Relaxed crystal structures

CsCoO2 (C2), relaxed in r2SCAN+U:
{"group": "C2", "cell": {"a": 10.224, "b": 5.814, "c": 5.913, "beta": 124.72}, "sites": [["Cs", "4c", 0.1264, 0, 0.3738], ["Co", "4c", 0.1263, 0.4987, 0.8765], ["O", "2a", 0, 0.4399, 0], ["O", "2b", 0, 0.4598, 0.5], ["O", "4c", 0.2053, 0.7953, 0.9366]]}

CsCoO2 (Fdd2), relaxed in HSE06:
{"group": "Fdd2", "cell": {"a": 8.43, "b": 8.524, "c": 8.05}, "sites": [["Cs", "8a", 0, 0, 0], ["Co", "8a", 0, 0, 0.496], ["O", "16b", 0.0955, 0.1594, 0.6019]]}

CsGaO2 (I-42d), relaxed in r2SCAN+U:
{"group": "I-42d", "cell": {"a": 5.908, "c": 8.151}, "sites": [["Cs", "4a", 0, 0, 0], ["Ga", "4b", 0, 0, 0.5], ["O", "8d", 0.4262, 0.25, 0.125]]}

CoFeO3 (R3c), relaxed in r2SCAN+U:
{"group": "R3c", "cell": {"a": 4.94, "c": 13.275}, "sites": [["Fe", "6a", 0, 0, 0.295], ["Co", "6a", 0, 0, -0.0011], ["O", "18b", 0.0395, 0.3553, 0.0709]]}
